Relaxed point defects in Ca5Ni2Sb (I4/mcm)

Each is one defect in a periodic cell, named by the atoms that it adds and removes. Nearby atoms may have rearranged, and its site needn't be the most stable one. Unless it was free, the lattice is the bulk crystal's, which may come from another functional.

One interstitial P atom (Ca40Ni16PSb8, net moment 0.5 μB), relaxed in r2SCAN with the lattice free:
65
Lattice="7.641 7.641 0 7.6628 -7.6627 0 -22.9556 0.0326 -14.8529" pbc="T T T"
Ca -17.913 -1.228 -12.985
Ca -12.901 -6.24 -12.901
Ca -14.018 -2.437 -12.925
Ca -10.205 -1.295 -12.88
Ca -12.898 1.399 -12.914
Ca -9.063 2.518 -12.925
Ca -16.746 2.563 -12.903
Ca -14.063 5.246 -12.903
Sb -15.36 0.112 -11.237
Sb -11.612 3.86 -11.237
Sb -11.561 -3.819 -11.115
Sb -7.681 0.061 -11.115
Ca -9.021 5.162 -9.952
Ca -9.039 -2.461 -9.477
Ca -12.871 -1.284 -9.469
Ca -10.216 1.371 -9.469
Ca -6.368 -5.132 -9.448
Ca -5.206 -1.308 -9.424
Ca -2.551 1.348 -9.424
Ca -6.443 2.584 -9.382
Ni -4.673 -6.826 -7.463
Ni -0.957 -4.549 -7.463
Ca -3.84 -3.807 -7.463
Ni -6.907 -2.984 -7.463
Ni 0.69 -2.902 -7.463
Ni -1.554 -2.305 -7.463
Ni -10.735 -0.765 -7.463
Ni -3.182 -0.677 -7.463
Ca -7.755 -0.006 -7.463
Ca -0.051 -0.019 -7.463
P -4.815 0.956 -7.463
Ni -0.875 3.048 -7.463
Ca -3.853 3.896 -7.463
Ca 1.22 -5.079 -5.544
Ca -5.206 -1.308 -5.502
Ca 2.433 -1.305 -5.456
Ca -2.551 1.348 -5.502
Ca 5.088 1.349 -5.456
Ca 1.273 2.509 -5.478
Ca -1.398 5.18 -5.449
Ca -1.358 -2.501 -4.974
Sb 3.743 -3.841 -3.811
Sb 7.623 0.039 -3.811
Sb -0.056 0.09 -3.688
Sb 3.692 3.838 -3.688
Ca 6.221 -5.121 -2.023
Ca 1.286 -2.459 -2.001
Ca 8.903 -2.438 -2.023
Ca 5.099 -1.317 -2.046
Ca 2.405 1.377 -2.012
Ca 10.044 1.379 -2.025
Ca 6.241 2.497 -2.001
Ca 5.031 6.392 -1.941
Ca 7.59 -7.622 -0.066
Ca 11.404 -3.808 -0.066
Ni 6.766 -2.984 -0.05
Ni 2.938 -0.764 -0.071
Ni 4.546 0.844 -0.071
Ni 8.374 -4.592 -0.028
Ni 10.59 -0.775 -0.002
Ca 7.579 0.03 -0.007
Ni 12.198 0.833 -0.002
Ni 8.364 3.06 -0.045
Ca 11.393 3.844 -0.007
Ni 6.755 4.668 -0.022
